Relaxed surfaces of Y4N3 (R-3m)

Miller indices refer to the conventional cell with roughly a = 3.5 Å, c = 34.5 Å. A slab's termination, or an adsorbate's site, needn't be the most stable one. Unless it was free, the lattice is the bulk crystal's, which may come from another functional.

A (1 1 -2 30) slab (33 N and 44 Y atoms), relaxed in r2SCAN+D4:
77
Lattice="6.0266 0 0 2.0089 20.8511 0 0 0 25.9755" pbc="T T F"
Y 6.043 17.097 7.683
N 6.889 19.039 8.082
Y 5.857 0.343 8.259
Y 3.555 8.998 8.44
N 0.789 2.554 8.509
Y 1.693 4.609 8.532
Y 3.092 15.499 8.559
N 2.685 7.084 8.813
N 4.15 17.455 8.838
Y 5.073 19.734 9.241
N 4.091 1.007 9.419
Y 6.059 13.948 9.408
N 7.088 16.064 9.544
Y 4.983 3.158 9.599
Y 6.759 7.63 9.624
N 6.033 5.436 9.778
Y 2.054 18.333 9.991
N 2.984 20.504 10.155
Y 3.035 12.414 10.35
Y 1.993 1.805 10.384
N 2.894 4.107 10.487
Y 3.914 6.207 10.501
N 4.044 14.566 10.463
Y 5.036 16.854 10.961
Y 6.014 10.9 11.218
N 6.01 19.036 11.227
N 7.04 13.08 11.358
Y 5.004 0.374 11.516
N 5.951 2.658 11.699
Y 0.948 4.778 11.769
Y 2.021 15.382 11.809
N 3.018 17.564 12.111
Y 3.01 9.453 12.231
N 4.015 11.636 12.337
Y 4.013 19.792 12.411
N 2.993 1.19 12.663
Y 3.959 3.331 12.741
Y 5.019 13.889 12.694
N 6.027 16.104 12.988
Y 6.085 8.026 13.234
N 1.024 10.166 13.312
Y 7.034 18.318 13.281
Y 2.014 12.415 13.564
N 2.011 20.572 13.639
Y 1.008 1.904 13.744
N 3.009 14.643 13.864
Y 3.07 6.578 14.206
Y 4.006 16.825 14.167
N 4.094 8.699 14.277
Y 5.041 10.983 14.46
N 5.013 19.128 14.617
N 6.043 13.171 14.749
Y 4.03 0.456 14.758
Y 7.017 15.354 15.014
Y 6.131 5.149 15.474
N 1.123 7.249 15.488
N 1.983 17.642 15.513
Y 2.025 9.551 15.591
Y 2.991 19.794 15.626
N 3.042 11.703 15.821
Y 3.972 13.874 15.984
N 4.012 5.921 16.197
Y 3.286 3.726 16.351
Y 5.062 8.199 16.377
N 4.965 16.144 16.431
N 5.953 10.349 16.557
Y 5.994 18.259 16.567
Y 6.981 12.474 16.735
N 1.876 14.753 17.138
N 1.333 4.273 17.163
Y 2.325 6.747 17.443
Y 2.935 16.708 17.416
Y 0.463 2.358 17.535
N 3.228 8.802 17.466
Y 4.187 11.013 17.717
N 5.164 13.168 17.893
Y 6.01 15.111 18.293

A (1 1 -2 24) slab (30 N and 40 Y atoms), relaxed in r2SCAN+D4 with the first 33 atoms held:
70
Lattice="6.0266 0 0 2.0089 18.0502 0 0 0 28.2675" pbc="T T F"
N 1.004 2.565 11.918
Y 2.009 4.77 11.856
N 3.013 7.089 11.933
N 7.031 16.09 11.903
Y 6.027 0.359 11.98
Y 6.027 13.981 12.081
Y 1.004 7.857 12.863
N 4.018 1.223 13.026
Y 5.022 3.428 12.964
N 6.027 5.748 13.041
N 4.018 14.749 13.011
Y 5.022 17.068 13.088
Y 3.013 12.639 13.189
Y 4.018 6.516 13.971
Y 2.009 2.087 14.072
N 3.013 4.406 14.148
N 7.031 13.407 14.119
N 3.013 17.932 14.134
Y 2.009 15.727 14.195
Y 6.027 11.298 14.297
Y 1.004 5.174 15.079
Y 5.022 0.746 15.18
N 4.018 12.066 15.227
N 6.027 16.59 15.242
N 6.027 3.065 15.256
Y 5.022 14.385 15.303
Y 3.013 9.956 15.405
Y 4.018 3.833 16.186
N 7.031 10.724 16.335
N 3.013 15.249 16.349
Y 4.018 17.454 16.288
N 3.013 1.724 16.364
Y 2.009 13.044 16.411
Y 3.869 1.26 7.746
N 2.059 2.065 8.747
Y 2.856 4.288 8.744
Y 3.038 18.011 8.776
N 5.014 0.756 9.643
Y 1.92 7.514 9.709
Y 6.063 3.007 9.79
N 1.053 5.16 9.785
Y 6.036 16.627 9.82
N 2.661 9.54 9.978
Y 7.002 10.593 10.482
N 4.012 3.919 10.746
Y 5.099 6.09 10.737
N 4.006 17.426 10.787
Y 3.022 1.667 10.903
N 6.076 8.33 10.867
Y 3 15.29 10.938
Y 4.042 9.229 11.595
Y 6.048 8.556 16.64
Y 1.017 2.541 17.315
N 4.015 9.381 17.308
Y 7.024 16.139 17.373
N 6.038 0.395 17.481
N 6.019 13.943 17.483
Y 5.003 11.641 17.688
Y 3.124 7.282 17.805
N 1.366 8.207 18.255
Y 4.023 1.202 18.42
N 2.979 12.689 18.442
Y 3.963 14.774 18.485
Y 1.975 10.325 18.643
N 5.044 17.08 18.638
N 6.327 11.456 19.385
N 1.977 15.883 19.545
Y 3.024 17.874 19.482
Y 7.134 13.381 19.566
Y 6.206 16.567 20.533

A (01-12) slab (18 N and 24 Y atoms), relaxed in r2SCAN+D4:
42
Lattice="3.4795 0 0 0 11.6679 0 0 0 34.6668" pbc="T T F"
Y 0 4.041 7.914
N 1.74 2.825 8.579
Y 0 1.12 9.405
N 1.74 11.348 10.057
Y 1.74 3.656 10.824
Y 0 9.822 10.757
N 0 2.199 11.496
N 1.74 8.215 11.456
Y 0 6.798 11.909
Y 1.74 0.602 12.269
N 0 10.704 12.917
Y 1.74 9.193 13.636
Y 0 3.094 13.738
N 0 7.487 14.271
N 1.74 1.675 14.471
Y 1.74 6.137 14.995
Y 0 0.011 15.167
N 1.74 10.138 15.875
Y 0 8.613 16.574
Y 1.74 2.497 16.677
N 1.74 6.923 17.236
N 0 1.113 17.431
Y 0 5.54 17.99
Y 1.74 11.091 18.093
N 0 9.566 18.791
Y 1.74 8.025 19.5
Y 0 1.899 19.672
N 0 6.362 20.196
N 1.74 0.549 20.396
Y 1.74 4.942 20.928
Y 0 10.511 21.031
N 1.74 9.001 21.75
Y 0 7.434 22.398
Y 1.74 1.239 22.757
N 1.74 5.837 23.17
N 0 11.489 23.211
Y 0 4.38 23.842
Y 1.74 9.882 23.91
N 0 8.356 24.61
Y 1.74 6.917 25.262
N 0 5.211 26.088
Y 1.74 3.996 26.753

A (1 1 -2 27) slab (30 N and 40 Y atoms), relaxed in r2SCAN+D4:
70
Lattice="6.0266 0 0 -1.0044 19.4233 0 0 0 25.1109" pbc="T T F"
Y 5.035 3.306 7.689
Y 4.537 16.103 7.862
N -0.151 5.275 7.994
Y 0.828 7.443 8.078
N 1.784 9.664 8.229
Y 2.687 11.718 8.163
N 3.679 14.208 8.33
Y 2.082 1.723 8.642
N 3.141 3.707 8.821
Y 4.063 6.026 9.119
Y 1.723 14.786 9.12
N 5.086 8.156 9.205
Y -0.05 10.317 9.29
N 0.999 12.601 9.368
Y 5.066 0.234 9.587
N 0.063 2.369 9.59
Y 1.05 4.654 9.921
N 1.973 6.836 10
Y 2.986 9.002 10.138
N 3.888 11.306 10.137
Y 4.908 13.408 10.055
Y 1.007 18.152 10.547
N 3.038 0.899 10.589
Y 4.029 3.222 10.965
N 4.997 5.419 11.138
Y -0.028 7.624 11.33
N 0.914 9.912 11.408
Y 1.941 12.037 11.389
Y 4.032 16.759 11.617
N 5.033 18.946 11.621
Y 1.007 1.793 11.902
N 2.001 4.005 12.073
Y 2.994 6.243 12.282
N 3.985 8.486 12.443
Y 4.95 10.636 12.42
Y 1.076 15.378 12.691
N 2.041 17.527 12.668
Y 4.037 0.347 12.829
N 5.03 2.586 13.038
Y -0.003 4.798 13.209
N 0.994 7.067 13.49
Y 1.995 9.255 13.494
Y 4.086 13.977 13.722
N 5.112 16.102 13.703
Y 0.028 18.389 13.781
N 2.034 1.172 13.973
Y 3.002 3.369 14.146
N 3.993 5.692 14.521
Y 5.02 7.862 14.564
N 2.139 14.708 14.974
Y 3.041 17.012 14.973
Y 1.119 12.606 15.055
N 4.053 19.177 15.111
Y -0.045 1.936 15.19
N 0.941 4.222 15.521
Y 1.965 6.357 15.524
N 5.027 13.412 15.743
Y 0.05 15.697 15.821
N 0.94 17.858 15.906
Y 2.968 0.564 15.992
Y 4.303 11.228 15.991
N 3.89 2.884 16.29
Y 4.949 4.867 16.469
N 2.348 11.806 16.781
Y 3.339 14.295 16.948
N 4.243 16.349 16.882
Y -0.828 18.571 17.033
N 1.156 1.316 17.117
Y 1.49 9.911 17.249
Y 1.996 3.285 17.422

A (11-29) slab (21 N and 28 Y atoms), relaxed in r2SCAN+D4:
49
Lattice="6.0266 0 0 -1.0044 12.6232 0 0 0 25.9262" pbc="T T F"
Y 0.722 6.953 7.783
N 3.721 11.565 8.114
Y 1.92 12.547 8.127
Y 1.865 3.793 8.17
N 5.057 8.094 8.466
N 0.049 4.972 8.745
Y 3.226 9.501 8.735
Y 4.001 6.302 9.318
N 1.032 10.994 9.512
Y 4.987 3.104 9.664
N 1.96 7.558 9.679
Y 5.031 12.055 9.74
N 2.968 4.201 10.127
Y 0.063 8.863 10.335
Y 0.979 5.589 10.872
N 4.06 10.166 10.938
Y 1.974 2.35 11.238
N 4.997 6.844 11.404
Y 2.07 11.335 11.443
N -0.036 3.516 11.8
Y 3.033 8.116 11.968
Y 4.004 4.883 12.422
N 1.045 9.512 12.57
Y 4.997 1.678 12.894
N 2.009 6.149 12.963
Y 5.048 10.621 13.032
N 2.972 2.787 13.356
Y 0.013 7.416 13.504
Y 0.984 4.183 13.958
N 4.053 8.783 14.127
Y 1.948 0.964 14.483
N 5.047 5.455 14.523
Y 2.043 9.949 14.689
N -0.042 2.133 14.989
Y 3.039 6.71 15.055
Y 3.955 3.436 15.592
N 1.05 8.097 15.799
Y 5.013 0.243 16.186
N 2.058 4.741 16.247
Y 5.057 9.195 16.262
N 2.986 1.305 16.414
Y 0.017 5.997 16.608
Y 0.792 2.797 17.191
N 3.969 7.327 17.181
N 4.988 4.205 17.461
N 0.297 0.734 17.812
Y 2.153 8.506 17.756
Y 1.094 12.375 17.799
Y 3.296 5.346 18.143

A (10-11) slab (12 N and 16 Y atoms), relaxed in r2SCAN+D4 with the first 16 atoms held:
28
Lattice="3.4795 0 0 -1.7397 11.5375 0 0 0 31.0229" pbc="T T F"
Y 1.74 10.536 12.127
Y 1.74 1.789 12.892
N 0 9.093 13.262
Y 0 4.608 13.654
N 0 0.525 14.011
Y 1.74 7.979 14.367
N 1.74 3.494 14.759
Y 0 10.798 15.129
Y 0 2.051 15.894
N 1.74 9.355 16.264
Y 1.74 4.87 16.656
N 1.74 0.787 17.012
Y 0 8.241 17.369
N 0 3.756 17.761
Y 1.74 11.06 18.131
Y 1.74 2.313 18.896
Y 0 3.727 7.73
N 1.74 2.79 8.75
Y 0 1.517 10.038
Y 1.74 4.424 10.629
N 1.74 0.281 11.091
N 0 3.168 11.711
N 0 9.682 19.312
N 0 1.03 19.932
Y 1.74 8.425 20.393
Y 0 11.332 20.985
N 1.74 10.059 22.273
Y 0 9.122 23.292

A (13-41) slab (39 N and 52 Y atoms), relaxed in r2SCAN+D4 with the first 40 atoms held:
91
Lattice="12.5454 0 0 5.3077 11.4971 0 0 0 27.6338" pbc="T T F"
N 13.51 2.797 11.52
Y 13.51 7.298 11.629
N 13.51 11.396 11.728
Y 8.203 3.996 11.827
N 8.203 8.497 11.937
Y 2.895 1.248 12.04
Y 15.44 10.026 12.252
N 10.133 2.777 12.355
Y 10.133 7.278 12.464
N 10.133 11.376 12.564
Y 4.825 3.976 12.663
N 4.825 8.477 12.772
Y 12.063 1.228 12.875
Y 12.063 10.006 13.088
N 6.755 2.757 13.191
Y 6.755 7.258 13.3
N 6.755 11.355 13.399
Y 13.993 3.956 13.498
N 13.993 8.457 13.608
Y 8.685 1.208 13.711
Y 8.685 9.986 13.923
N 3.378 2.736 14.026
Y 3.378 7.238 14.135
N 15.923 11.335 14.235
Y 10.615 3.936 14.334
N 10.615 8.437 14.443
Y 5.308 1.187 14.546
Y 5.308 9.965 14.759
N 12.545 2.716 14.862
Y 12.545 7.217 14.971
N 12.545 11.315 15.07
Y 7.238 3.915 15.169
N 7.238 8.416 15.279
Y 1.93 1.167 15.381
Y 14.475 9.945 15.594
N 9.168 2.696 15.697
Y 9.168 7.197 15.806
N 9.168 11.295 15.906
Y 3.86 3.895 16.005
N 16.405 8.396 16.114
Y 12.69 3.741 7.647
N 1.807 2.657 8.399
Y 9.154 3.767 8.419
Y 3.818 1.157 8.809
N 11.148 2.856 9.038
Y 5.866 4.015 9.331
N 10.956 11.353 9.456
Y 13.05 1.239 9.663
N 5.973 8.277 9.827
N 7.818 2.864 9.87
Y 7.705 7.191 9.943
Y 12.887 9.947 9.889
N 2.456 0.011 10.129
Y 2.444 3.987 10.07
Y 9.744 1.32 10.51
N 4.4 2.717 10.513
Y 4.16 7.433 10.51
N 14.727 8.647 10.499
Y 9.663 10.072 10.712
N 11.584 0.036 10.987
Y 11.613 4.062 10.971
Y 6.303 1.256 11.144
N 11.6 8.646 11.225
Y 6.252 9.943 11.315
Y 11.081 1.191 16.265
N 5.759 2.606 16.358
Y 11.094 9.901 16.407
Y 5.793 7.137 16.624
Y 13.108 3.935 16.853
N 5.792 11.337 16.85
Y 7.657 1.099 16.976
N 13.002 8.451 17.071
N 2.394 2.545 17.241
Y 7.696 9.935 17.285
Y 14.919 7.159 17.509
N 14.876 11.186 17.517
Y 4.381 1.197 17.736
Y 9.884 3.831 17.823
N 9.587 8.479 17.933
Y 16.826 9.859 17.942
N 11.726 2.681 17.965
Y 11.514 7.195 18.397
N 11.539 11.227 18.35
Y 1.132 1.252 18.587
N 6.154 8.227 18.62
Y 13.599 9.915 18.849
N 8.322 11.393 18.986
Y 8.138 7.182 19.095
N 15.514 8.492 19.21
Y 10.025 10.144 19.637
Y 4.633 7.42 20.005
